Relaxed point defects in YAl3C3 (P63/mmc)

Each is one defect in a periodic cell, named by the atoms that it adds and removes. Nearby atoms may have rearranged, and its site needn't be the most stable one. Unless it was free, the lattice is the bulk crystal's, which may come from another functional.

Y in place of one C atom (Al54C53Y19, charge +2, atomic moments summing to 0.6 μB), loosely relaxed in r2SCAN+rVV10:
126
Lattice="10.2497 0 0 5.1248 8.8765 0 0 0 17.2502" pbc="T T T"
Y 3.427 0.011 0.041
Y 6.834 0.014 0.031
Y 10.252 0.016 0.017
Y 8.544 2.995 0.001
Y 11.963 2.994 0.008
Y 6.845 5.943 0.03
Y 13.665 5.944 0.036
Y 10.256 5.952 0.079
C 1.694 1 1.508
C 5.119 1.009 1.507
C 8.543 1 1.514
C 3.411 3.945 1.53
C 6.828 3.944 1.531
C 10.244 3.931 1.542
C 5.118 6.935 1.532
C 8.526 6.926 1.696
C 11.959 6.925 1.696
Al 3.417 1.981 2.314
Al 6.823 1.982 2.311
Al 10.246 1.978 2.315
Al 5.122 4.943 2.307
Al 8.536 4.878 2.312
Al 11.958 4.878 2.313
Al 6.774 7.937 2.311
Al 13.712 7.933 2.309
Al 10.245 7.979 2.312
Al 8.538 6.908 4.057
Al 11.947 6.909 4.06
C 3.407 1.979 4.289
C 6.825 1.979 4.289
C 10.242 1.977 4.295
C 5.116 4.932 4.285
C 8.535 4.938 4.291
C 11.949 4.937 4.292
C 6.828 7.891 4.281
C 10.24 7.893 4.285
C 13.654 7.893 4.278
Al 8.537 0.993 4.446
Al 3.408 3.953 4.396
Al 6.831 3.954 4.393
Al 10.244 3.953 4.417
Al 5.119 6.911 4.45
Al 1.702 0.99 4.467
Al 5.118 0.989 4.5
Al 6.926 7.831 6.246
Al 13.559 7.829 6.24
Al 3.403 1.996 6.287
Al 6.835 1.997 6.284
Al 10.243 2.001 6.295
Al 5.12 4.925 6.284
Al 8.542 4.979 6.29
Al 11.945 4.978 6.289
Al 10.236 7.811 6.264
C 1.714 0.972 6.874
C 5.12 0.988 6.873
C 8.524 0.975 6.89
C 3.407 3.969 6.947
C 10.246 3.967 6.946
C 5.117 6.899 6.86
C 6.841 3.967 6.951
C 8.552 6.894 7.068
C 11.932 6.896 7.062
Y 5.106 8.746 8.294
Y 3.413 0.013 8.531
Y 6.809 0.007 8.509
Y 5.114 2.976 8.549
Y 1.717 2.944 8.59
Y 8.531 2.946 8.594
Y 6.845 5.894 8.612
Y 10.256 5.906 8.623
Y 13.642 5.883 8.616
C 3.454 1.98 10.141
C 6.764 2.017 10.103
C 6.83 7.93 10.226
C 13.718 7.967 10.218
C 5.11 4.921 10.297
C 8.499 4.932 10.29
C 11.981 4.959 10.307
C 10.233 7.93 10.379
Al 5.154 1.132 10.911
Al 3.412 3.889 10.945
Al 6.823 3.905 10.934
Al 10.25 4.013 10.922
Al 5.131 6.849 10.936
Al 8.487 6.867 10.917
Al 12.032 6.934 10.922
Al 7.755 0.719 11.136
Y 10.366 0.774 11.103
Al 2.697 0.559 11.258
Al 10.257 7.915 12.645
Al 5.12 4.949 12.794
Al 8.524 4.96 12.794
Al 11.971 4.978 12.768
C 1.722 1.01 12.94
C 5.119 1.016 12.925
C 8.579 1.034 12.91
C 3.415 3.991 12.948
C 6.83 3.983 12.94
C 10.255 4.022 12.944
C 5.131 6.936 12.938
C 8.551 6.944 12.925
C 11.964 6.951 12.926
Al 13.67 7.873 13.232
Al 3.449 2.069 13.319
Al 6.809 2.051 13.294
Al 6.835 7.847 13.286
Al 10.26 2.13 13.424
Al 3.404 4.092 14.944
Al 6.836 4.08 14.937
Al 8.644 6.902 14.941
Al 11.877 6.909 14.934
Al 5.128 0.89 14.951
Al 1.744 0.979 14.993
Al 8.525 0.983 14.978
Al 10.256 4.148 14.959
Al 5.117 6.851 14.963
C 3.431 2.001 15.497
C 6.829 1.993 15.482
C 10.256 2.014 15.479
C 6.848 7.886 15.507
C 13.654 7.898 15.505
C 5.123 4.968 15.704
C 8.547 4.988 15.699
C 11.951 4.996 15.71
C 10.254 7.891 15.739
Y 5.129 2.987 17.238

Y in place of one C atom (Al54C53Y19, charge +4, atomic moments summing to 0.6 μB), loosely relaxed in r2SCAN+rVV10:
126
Lattice="10.2497 0 0 5.1248 8.8765 0 0 0 17.2502" pbc="T T T"
Y 6.853 5.922 0.042
C 1.745 1.015 1.454
C 3.419 3.942 1.474
C 10.295 3.956 1.452
C 5.115 0.992 1.725
C 8.619 1.03 1.672
C 6.849 3.922 1.742
C 5.116 6.926 1.744
C 11.96 6.89 1.726
C 8.545 6.905 1.781
Al 10.414 2.063 2.094
Al 6.859 1.945 2.273
Al 3.296 2.072 2.263
Al 11.983 4.769 2.265
Al 5.06 4.891 2.305
Al 8.643 4.861 2.308
Al 10.253 7.888 2.25
Al 13.659 7.924 2.274
Al 6.825 8.005 2.307
Al 4.961 1.046 3.886
Al 11.934 6.728 3.885
Al 6.816 3.938 4.046
Al 5.111 6.89 4.045
Al 8.528 6.894 4.043
Y 8.934 1.214 4.247
C 6.706 1.882 4.341
C 3.363 2.026 4.278
C 5.142 4.939 4.308
C 8.569 4.857 4.311
C 11.981 4.855 4.279
C 13.529 7.823 4.341
C 6.786 7.946 4.311
C 10.31 7.92 4.327
Al 1.736 1.044 4.593
Al 3.454 3.964 4.569
Al 10.316 3.951 4.625
Al 11.892 8.836 5.309
Al 3.549 1.954 6.288
Al 6.816 2.196 6.344
Al 5.218 4.983 6.313
Al 8.484 4.963 6.313
Al 12.018 5.054 6.29
Al 6.833 7.826 6.313
Al 10.05 7.768 6.35
Al 13.852 7.759 6.344
Al 10.344 2.019 6.504
C 1.789 0.981 6.928
C 8.58 1.003 6.885
C 3.475 3.977 6.897
C 10.29 4.015 6.905
C 5.223 0.934 6.978
C 11.967 7.01 6.98
C 6.856 4.004 7.121
C 5.187 6.892 7.124
C 8.496 6.876 7.101
Y 6.852 0.014 8.602
Y 1.773 2.99 8.623
Y 0.041 0.01 8.696
Y 3.438 0.017 8.671
Y 5.158 2.986 8.682
Y 8.571 2.987 8.695
Y 3.462 5.925 8.686
Y 6.862 5.93 8.694
Y 10.274 5.926 8.676
C 3.453 2.001 10.164
C 6.875 1.997 10.209
C 10.299 2.002 10.155
C 12 4.947 10.177
C 10.291 7.913 10.232
C 13.707 7.914 10.238
C 5.153 4.944 10.314
C 8.595 4.946 10.307
C 6.874 7.927 10.309
Al 5.155 1.018 10.948
Al 8.604 6.94 10.948
Al 11.993 6.915 10.944
Al 8.587 1.022 10.95
Al 1.746 1.067 10.956
Al 3.413 3.936 10.957
Al 6.872 3.933 10.953
Al 10.334 3.934 10.953
Al 5.143 6.937 10.952
Al 5.161 4.952 12.758
Al 8.581 4.953 12.766
Al 6.872 7.914 12.766
C 1.748 1.01 12.936
C 5.166 1.008 12.933
C 8.578 1.009 12.933
C 3.457 3.969 12.936
C 6.872 3.97 12.941
C 10.289 3.968 12.933
C 5.165 6.926 12.94
C 8.58 6.927 12.939
C 11.996 6.93 12.931
Al 10.285 7.911 12.904
Al 13.704 7.911 12.887
Al 6.87 1.995 12.955
Al 3.455 1.993 13.098
Al 10.286 1.993 13.122
Al 11.995 4.955 13.051
Al 1.745 0.93 14.911
Al 5.179 0.986 14.921
Al 8.546 0.977 14.92
Al 3.505 4.004 14.911
Al 6.858 4.005 14.925
Al 10.229 4.007 14.908
Al 5.181 6.901 14.924
Al 8.547 6.907 14.923
Al 11.995 6.947 14.917
C 10.269 1.982 15.541
C 3.466 1.981 15.557
C 11.991 4.971 15.574
C 6.862 1.985 15.651
C 5.171 4.96 15.731
C 8.558 4.965 15.719
C 6.869 7.887 15.722
C 10.285 7.909 15.672
C 13.692 7.907 15.675
Y 1.741 2.976 17.074
Y 0.02 0.005 17.189
Y 3.428 0.02 17.205
Y 6.839 0.001 17.188
Y 5.135 2.974 17.22
Y 8.56 2.97 17.184
Y 3.434 5.914 17.222
Y 10.278 5.91 17.2

Al in place of one C atom (Al55C53Y18, charge -1), loosely relaxed in r2SCAN+rVV10:
126
Lattice="10.2497 0 0 5.1248 8.8765 0 0 0 17.2502" pbc="T T T"
Y 3.424 0.008 0.031
Y 6.84 0.007 0.029
Y 1.721 2.968 0
Y 5.129 2.963 0.021
Y 3.421 5.924 0.019
Y 6.842 5.925 0.014
Y 10.258 5.925 0.031
C 1.693 0.989 1.519
C 8.546 0.988 1.519
C 3.407 3.938 1.538
C 6.834 3.935 1.535
C 10.245 3.929 1.517
C 5.119 6.908 1.535
C 5.121 0.988 1.619
C 8.531 6.897 1.622
C 11.958 6.898 1.613
Al 3.377 1.987 2.318
Al 6.866 1.986 2.317
Al 10.247 1.971 2.326
Al 5.125 4.931 2.325
Al 8.543 4.887 2.316
Al 11.951 4.891 2.318
Al 6.797 7.913 2.315
Al 10.248 7.887 2.304
Al 13.694 7.911 2.316
Al 5.121 0.987 4.249
Al 8.532 6.897 4.234
C 3.409 1.971 4.295
C 6.829 1.969 4.293
C 10.245 1.969 4.316
C 5.12 4.927 4.298
C 8.535 4.924 4.291
C 11.954 4.924 4.295
Al 11.958 6.899 4.259
C 6.825 7.887 4.291
C 10.242 7.884 4.285
C 13.662 7.886 4.292
Al 1.703 0.985 4.518
Al 8.543 0.986 4.516
Al 3.417 3.945 4.466
Al 6.829 3.945 4.473
Al 10.246 3.941 4.522
Al 5.123 6.901 4.473
Al 3.46 1.954 6.297
Al 6.784 1.951 6.292
Al 5.121 4.929 6.313
Al 8.529 4.976 6.292
Al 11.963 4.974 6.298
Al 6.868 7.855 6.292
Al 10.237 7.882 6.274
Al 13.624 7.858 6.291
Al 10.255 1.975 6.359
C 1.746 0.964 6.87
C 8.512 0.969 6.872
C 6.825 3.947 6.88
C 3.423 3.951 6.893
C 10.248 3.988 6.862
C 5.121 6.9 6.879
C 5.125 0.969 6.997
C 8.545 6.905 6.999
C 11.943 6.912 6.992
Y 1.762 2.983 8.586
Y 8.479 2.979 8.561
Y 3.419 5.905 8.644
Y 6.825 5.912 8.637
Y 10.248 5.914 8.59
Y 5.116 8.809 8.555
Y 8.542 8.871 8.587
Y 11.936 8.863 8.58
Y 5.119 2.967 8.651
C 3.473 1.966 10.148
C 6.772 1.985 10.159
C 8.512 4.986 10.152
C 11.979 4.982 10.151
C 6.865 7.834 10.157
C 13.651 7.833 10.161
Al 10.251 1.974 10.346
C 5.123 4.93 10.355
C 10.257 7.892 10.354
Al 5.125 1.07 10.933
Al 3.347 3.906 10.95
Al 6.907 3.911 10.946
Al 8.477 6.866 10.931
Al 12.032 6.863 10.934
Al 5.131 6.985 10.945
Al 2.02 0.799 10.994
Al 8.218 0.803 10.993
Al 10.241 4.308 11
Al 10.255 7.893 12.646
Al 5.127 4.933 12.654
C 5.134 0.987 12.937
C 3.424 3.951 12.941
C 6.834 3.954 12.941
C 5.132 6.902 12.941
C 8.553 6.913 12.935
C 11.963 6.915 12.937
C 1.745 0.973 12.963
C 8.53 0.982 12.953
C 10.255 3.991 12.968
Al 3.439 1.982 13.149
Al 6.822 1.987 13.147
Al 10.262 1.984 13.123
Al 11.977 4.949 13.149
Al 6.838 7.872 13.144
Al 13.674 7.875 13.148
Al 8.527 4.948 13.156
Al 5.133 0.912 14.934
Al 3.484 3.985 14.938
Al 6.769 3.987 14.936
Al 5.13 6.83 14.935
Al 8.615 6.951 14.933
Al 11.897 6.95 14.934
Al 1.726 0.983 14.954
Al 8.54 0.988 14.952
Al 10.256 3.966 14.956
C 6.826 1.972 15.546
C 10.256 1.977 15.524
C 8.536 4.95 15.549
C 13.662 7.885 15.544
C 3.435 1.972 15.553
C 11.968 4.949 15.555
C 6.846 7.879 15.552
C 5.128 4.933 15.732
C 10.254 7.894 15.739
Y 0.006 -0.001 17.246
Y 8.542 2.968 17.247
